Relaxed structures from a DFT study of the reaction H* + H* → H2(g) (recombinative desorption) at neighbouring atoms of two dimers in one row (Ge-H and Ge-H) on H-covered Ge(001)-2×1, with one Sb atom as the first atom's partner in its dimer

They can include metastable forms and reference structures, such as a clean host or a free molecule. Learned potentials proposed many of the starting structures, and made any amorphous part.

A slab (Ge111H45Sb), relaxed in r2SCAN+rVV10 with the first 64 atoms held:
157
Lattice="16.001 0 0 0 16.001 0 0 0 22.5" pbc="T T F"
H 2 0.829 6
H 6 0.829 6
H 10.001 0.829 6
H 14.001 0.829 6
H 2 3.171 6
H 6 3.171 6
H 10.001 3.171 6
H 14.001 3.171 6
H 2 4.829 6
H 6 4.829 6
H 10.001 4.829 6
H 14.001 4.829 6
H 2 7.171 6
H 6 7.171 6
H 10.001 7.171 6
H 14.001 7.171 6
H 2 8.83 6
H 6 8.83 6
H 10.001 8.83 6
H 14.001 8.83 6
H 2 11.172 6
H 6 11.172 6
H 10.001 11.172 6
H 14.001 11.172 6
H 2 12.83 6
H 6 12.83 6
H 10.001 12.83 6
H 14.001 12.83 6
H 2 15.172 6
H 6 15.172 6
H 10.001 15.172 6
H 14.001 15.172 6
Ge 2 2 7
Ge 6 2 7
Ge 10.001 2 7
Ge 14.001 2 7
Ge 2 6 7
Ge 6 6 7
Ge 10.001 6 7
Ge 14.001 6 7
Ge 2 10.001 7
Ge 6 10.001 7
Ge 10.001 10.001 7
Ge 14.001 10.001 7
Ge 2 14.001 7
Ge 6 14.001 7
Ge 10.001 14.001 7
Ge 14.001 14.001 7
Ge 0 2 8.414
Ge 4 2 8.414
Ge 8.001 2 8.414
Ge 12.001 2 8.414
Ge 0 6 8.414
Ge 4 6 8.414
Ge 8.001 6 8.414
Ge 12.001 6 8.414
Ge 0 10.001 8.414
Ge 4 10.001 8.414
Ge 8.001 10.001 8.414
Ge 12.001 10.001 8.414
Ge 0 14.001 8.414
Ge 4 14.001 8.414
Ge 8.001 14.001 8.414
Ge 12.001 14.001 8.414
Ge 4.039 0 9.826
Ge 7.97 0 9.824
Ge 12.031 0 9.825
Ge 15.972 0 9.821
Ge 4.026 3.999 9.816
Ge 7.965 4 9.818
Ge 12.038 4.001 9.82
Ge 15.972 4 9.82
Ge 4.033 8.003 9.822
Ge 7.969 8.003 9.82
Ge 12.046 8.003 9.82
Ge 15.974 8.002 9.821
Ge 4.027 12.003 9.82
Ge 7.958 11.999 9.826
Ge 12.019 11.992 9.837
Ge 15.964 12.001 9.823
Ge 2.003 -0.001 11.146
Ge 2 3.999 11.149
Ge 10 3.974 11.137
Ge 10.008 8.004 11.139
Ge 1.996 12.006 11.146
Ge 2.003 8.004 11.15
Ge 9.977 11.997 11.174
Ge 9.999 15.98 11.153
Ge 5.994 3.989 11.308
Ge 14.006 3.995 11.319
Ge 6.005 8.016 11.319
Ge 14.011 8.009 11.323
Ge 5.988 12.023 11.321
Ge 13.998 12.008 11.325
Ge 6.007 15.992 11.329
Ge 14.004 15.996 11.317
Ge 2.003 1.998 12.511
Ge 10.003 1.985 12.51
Ge 2.005 6.001 12.509
Ge 10.024 5.997 12.478
Ge 2.003 10.007 12.51
Ge 2.004 14.003 12.514
Ge 9.985 13.993 12.54
Ge 10.02 9.968 12.559
Ge 5.977 5.999 12.75
Ge 6.004 2 12.781
Ge 14.005 1.994 12.779
Ge 14.025 6.002 12.772
Ge 6 10.02 12.778
Ge 14.014 10.008 12.79
Ge 6.041 14.005 12.813
Ge 13.99 14.005 12.791
Ge 8.1 5.963 14.025
Ge 11.901 5.993 14.043
Ge 0.121 1.998 14.07
Ge 3.886 1.997 14.07
Ge 8.123 1.996 14.071
Ge 11.888 1.978 14.064
Ge 0.13 6.002 14.075
Ge 3.882 6 14.073
Ge 0.128 10.009 14.076
Ge 3.884 10.013 14.068
Ge 11.909 10.073 14.1
Ge 8.072 10.275 14.142
Ge 8.144 13.906 14.14
Ge 0.117 14.003 14.067
Ge 3.896 14.003 14.062
Ge 11.876 13.981 14.083
Ge 8.855 8.112 14.895
Ge 0.756 3.997 15.332
Ge 3.252 3.996 15.331
Ge 8.793 3.998 15.326
Ge 11.285 3.994 15.309
Ge 0.763 8.006 15.331
Ge 3.259 8.009 15.327
Ge 0.759 12.01 15.335
Ge 3.254 12.012 15.333
Ge 0.757 15.999 15.331
Ge 3.252 15.997 15.33
Ge 8.739 15.981 15.318
Ge 11.238 15.99 15.328
Ge 11.17 12.031 15.387
Sb 11.407 8.008 15.712
Ge 8.626 12.072 15.805
H 11.923 12.013 16.736
H 0.22 0.002 16.773
H 3.788 0.002 16.772
H 8.231 0.031 16.771
H 11.782 0.012 16.768
H 0.222 4.001 16.774
H 3.788 4.003 16.773
H 8.235 4.05 16.758
H 11.808 4.021 16.755
H 0.232 8 16.775
H 3.796 8.005 16.768
H 0.221 12.004 16.776
H 3.792 12.004 16.773

A slab (Ge111H47Sb), relaxed in r2SCAN+rVV10 with the first 64 atoms held:
159
Lattice="16.001 0 0 0 16.001 0 0 0 22.5" pbc="T T F"
H 2 0.829 6
H 6 0.829 6
H 10.001 0.829 6
H 14.001 0.829 6
H 2 3.171 6
H 6 3.171 6
H 10.001 3.171 6
H 14.001 3.171 6
H 2 4.829 6
H 6 4.829 6
H 10.001 4.829 6
H 14.001 4.829 6
H 2 7.171 6
H 6 7.171 6
H 10.001 7.171 6
H 14.001 7.171 6
H 2 8.83 6
H 6 8.83 6
H 10.001 8.83 6
H 14.001 8.83 6
H 2 11.172 6
H 6 11.172 6
H 10.001 11.172 6
H 14.001 11.172 6
H 2 12.83 6
H 6 12.83 6
H 10.001 12.83 6
H 14.001 12.83 6
H 2 15.172 6
H 6 15.172 6
H 10.001 15.172 6
H 14.001 15.172 6
Ge 2 2 7
Ge 6 2 7
Ge 10.001 2 7
Ge 14.001 2 7
Ge 2 6 7
Ge 6 6 7
Ge 10.001 6 7
Ge 14.001 6 7
Ge 2 10.001 7
Ge 6 10.001 7
Ge 10.001 10.001 7
Ge 14.001 10.001 7
Ge 2 14.001 7
Ge 6 14.001 7
Ge 10.001 14.001 7
Ge 14.001 14.001 7
Ge 0 2 8.414
Ge 4 2 8.414
Ge 8.001 2 8.414
Ge 12.001 2 8.414
Ge 0 6 8.414
Ge 4 6 8.414
Ge 8.001 6 8.414
Ge 12.001 6 8.414
Ge 0 10.001 8.414
Ge 4 10.001 8.414
Ge 8.001 10.001 8.414
Ge 12.001 10.001 8.414
Ge 0 14.001 8.414
Ge 4 14.001 8.414
Ge 8.001 14.001 8.414
Ge 12.001 14.001 8.414
Ge 4.033 0 9.822
Ge 7.968 0 9.821
Ge 12.033 0 9.821
Ge 15.971 0 9.821
Ge 4.031 4 9.822
Ge 7.97 4.001 9.824
Ge 12.031 4.001 9.824
Ge 15.969 4.001 9.823
Ge 4.031 8 9.822
Ge 7.967 8.001 9.819
Ge 12.034 8 9.822
Ge 15.97 8.001 9.822
Ge 4.031 12.001 9.822
Ge 7.97 12.001 9.824
Ge 12.031 12 9.824
Ge 15.969 12.001 9.823
Ge 2.001 0 11.148
Ge 10 -0.001 11.145
Ge 2 4 11.149
Ge 2 8.001 11.149
Ge 9.999 8.001 11.142
Ge 2 12.001 11.15
Ge 10.001 4.002 11.154
Ge 10.001 12 11.154
Ge 6.001 0 11.32
Ge 14.003 0 11.317
Ge 6.001 3.999 11.32
Ge 14 4.001 11.321
Ge 6 8.001 11.32
Ge 14.003 8 11.32
Ge 6.001 12.002 11.32
Ge 14 12 11.321
Ge 2.001 2 12.512
Ge 10.001 1.997 12.51
Ge 2 6 12.512
Ge 9.992 6.011 12.511
Ge 2 10.001 12.513
Ge 9.992 9.991 12.512
Ge 2.002 14.001 12.512
Ge 10.001 14.003 12.511
Ge 6.002 2 12.783
Ge 14.002 1.998 12.78
Ge 6 6.001 12.782
Ge 14.003 6.002 12.784
Ge 6 10.001 12.781
Ge 14.003 9.999 12.784
Ge 6.003 14.002 12.783
Ge 14.002 14.002 12.78
Ge 0.119 2 14.071
Ge 3.883 2 14.071
Ge 8.121 2 14.072
Ge 11.884 1.993 14.067
Ge 0.119 6 14.074
Ge 3.882 6 14.072
Ge 8.12 5.999 14.073
Ge 11.874 6.01 14.059
Ge 0.119 10.001 14.074
Ge 3.882 10.001 14.073
Ge 8.118 10.006 14.073
Ge 11.875 9.991 14.06
Ge 0.119 14.002 14.07
Ge 3.884 14.001 14.072
Ge 8.121 14.002 14.073
Ge 11.884 14.008 14.068
Ge 0.753 0 15.332
Ge 3.248 0 15.332
Ge 8.755 0 15.333
Ge 11.25 0 15.334
Ge 0.753 3.999 15.333
Ge 3.248 4 15.332
Ge 8.764 3.999 15.33
Ge 11.26 3.999 15.315
Ge 0.753 8.001 15.335
Ge 3.248 8.001 15.334
Ge 8.722 8.003 15.347
Ge 0.753 12.002 15.333
Ge 3.248 12.002 15.333
Ge 8.763 12.004 15.333
Ge 11.259 12.002 15.316
Sb 11.401 8 15.759
H 0.217 0 16.774
H 3.784 0.001 16.774
H 8.219 -0.001 16.775
H 11.788 0 16.775
H 0.218 3.998 16.775
H 3.784 4.001 16.774
H 8.23 4 16.772
H 11.795 4.009 16.757
H 0.216 8 16.777
H 3.785 8.001 16.776
H 8.087 8.003 16.751
H 0.216 12.002 16.775
H 3.784 12.002 16.775
H 8.228 12.001 16.774
H 11.796 11.994 16.757

A slab (Ge111H45Sb), relaxed in r2SCAN+rVV10 with the first 64 atoms held:
157
Lattice="16.001 0 0 0 16.001 0 0 0 22.5" pbc="T T F"
H 2 0.829 6
H 6 0.829 6
H 10.001 0.829 6
H 14.001 0.829 6
H 2 3.171 6
H 6 3.171 6
H 10.001 3.171 6
H 14.001 3.171 6
H 2 4.829 6
H 6 4.829 6
H 10.001 4.829 6
H 14.001 4.829 6
H 2 7.171 6
H 6 7.171 6
H 10.001 7.171 6
H 14.001 7.171 6
H 2 8.83 6
H 6 8.83 6
H 10.001 8.83 6
H 14.001 8.83 6
H 2 11.172 6
H 6 11.172 6
H 10.001 11.172 6
H 14.001 11.172 6
H 2 12.83 6
H 6 12.83 6
H 10.001 12.83 6
H 14.001 12.83 6
H 2 15.172 6
H 6 15.172 6
H 10.001 15.172 6
H 14.001 15.172 6
Ge 2 2 7
Ge 6 2 7
Ge 10.001 2 7
Ge 14.001 2 7
Ge 2 6 7
Ge 6 6 7
Ge 10.001 6 7
Ge 14.001 6 7
Ge 2 10.001 7
Ge 6 10.001 7
Ge 10.001 10.001 7
Ge 14.001 10.001 7
Ge 2 14.001 7
Ge 6 14.001 7
Ge 10.001 14.001 7
Ge 14.001 14.001 7
Ge 0 2 8.414
Ge 4 2 8.414
Ge 8.001 2 8.414
Ge 12.001 2 8.414
Ge 0 6 8.414
Ge 4 6 8.414
Ge 8.001 6 8.414
Ge 12.001 6 8.414
Ge 0 10.001 8.414
Ge 4 10.001 8.414
Ge 8.001 10.001 8.414
Ge 12.001 10.001 8.414
Ge 0 14.001 8.414
Ge 4 14.001 8.414
Ge 8.001 14.001 8.414
Ge 12.001 14.001 8.414
Ge 4.032 0 9.821
Ge 7.969 0 9.821
Ge 12.035 -0.001 9.821
Ge 15.972 0.001 9.82
Ge 4.031 4 9.821
Ge 7.97 4.001 9.823
Ge 12.033 4.001 9.823
Ge 15.97 4 9.821
Ge 4.031 8 9.822
Ge 7.967 8.002 9.822
Ge 12.033 8.002 9.826
Ge 15.97 8 9.821
Ge 4.031 12.001 9.821
Ge 7.971 11.999 9.826
Ge 12.03 11.998 9.827
Ge 15.969 12.001 9.822
Ge 2.001 0 11.148
Ge 10 0 11.145
Ge 2 4 11.148
Ge 2 8 11.148
Ge 2 12.001 11.148
Ge 10.002 4.002 11.152
Ge 9.995 8.004 11.153
Ge 9.998 11.994 11.164
Ge 6 0.002 11.317
Ge 14.006 0.001 11.315
Ge 5.999 3.997 11.316
Ge 14.002 3.999 11.319
Ge 5.999 8 11.32
Ge 14.006 7.999 11.321
Ge 5.999 12.003 11.319
Ge 14.003 12.001 11.322
Ge 2.001 2 12.511
Ge 10.002 1.998 12.507
Ge 2 6 12.511
Ge 9.998 6.013 12.516
Ge 2.002 10.001 12.51
Ge 10.014 9.99 12.543
Ge 2.002 14.001 12.51
Ge 10.008 13.998 12.514
Ge 6.003 2 12.78
Ge 14.003 1.998 12.78
Ge 5.998 5.998 12.777
Ge 14.005 5.999 12.782
Ge 5.996 10.001 12.78
Ge 14.012 9.999 12.783
Ge 6.001 14.003 12.779
Ge 14.005 14.006 12.778
Ge 0.119 2 14.07
Ge 3.884 2 14.069
Ge 8.122 1.999 14.065
Ge 11.884 1.994 14.065
Ge 0.12 6 14.073
Ge 3.883 5.999 14.069
Ge 8.111 5.999 14.074
Ge 11.883 6.009 14.062
Ge 0.124 10.001 14.073
Ge 3.882 10.001 14.07
Ge 8.098 10.008 14.094
Ge 11.906 9.99 14.084
Ge 0.12 14.002 14.069
Ge 3.884 14.002 14.068
Ge 8.113 13.998 14.072
Ge 11.894 14.009 14.07
Ge 0.755 0 15.331
Ge 3.25 0 15.33
Ge 8.753 0 15.324
Ge 11.248 0.001 15.331
Ge 0.754 3.999 15.332
Ge 3.249 3.999 15.331
Ge 8.761 3.997 15.322
Ge 11.257 3.998 15.314
Ge 0.756 8 15.333
Ge 3.252 8 15.331
Ge 0.756 12.003 15.331
Ge 3.251 12.002 15.33
Ge 11.269 12.006 15.318
Ge 8.709 7.998 15.373
Ge 8.751 12.008 15.36
Sb 11.421 7.993 15.765
H 0.219 -0.001 16.773
H 3.786 0.001 16.772
H 8.216 0.005 16.766
H 11.784 0.005 16.772
H 0.219 3.998 16.774
H 3.786 4.001 16.772
H 8.226 3.993 16.764
H 11.791 4.004 16.757
H 0.22 8 16.775
H 3.789 8 16.772
H 0.22 12.002 16.773
H 3.788 12.003 16.771
H 11.818 12.01 16.756
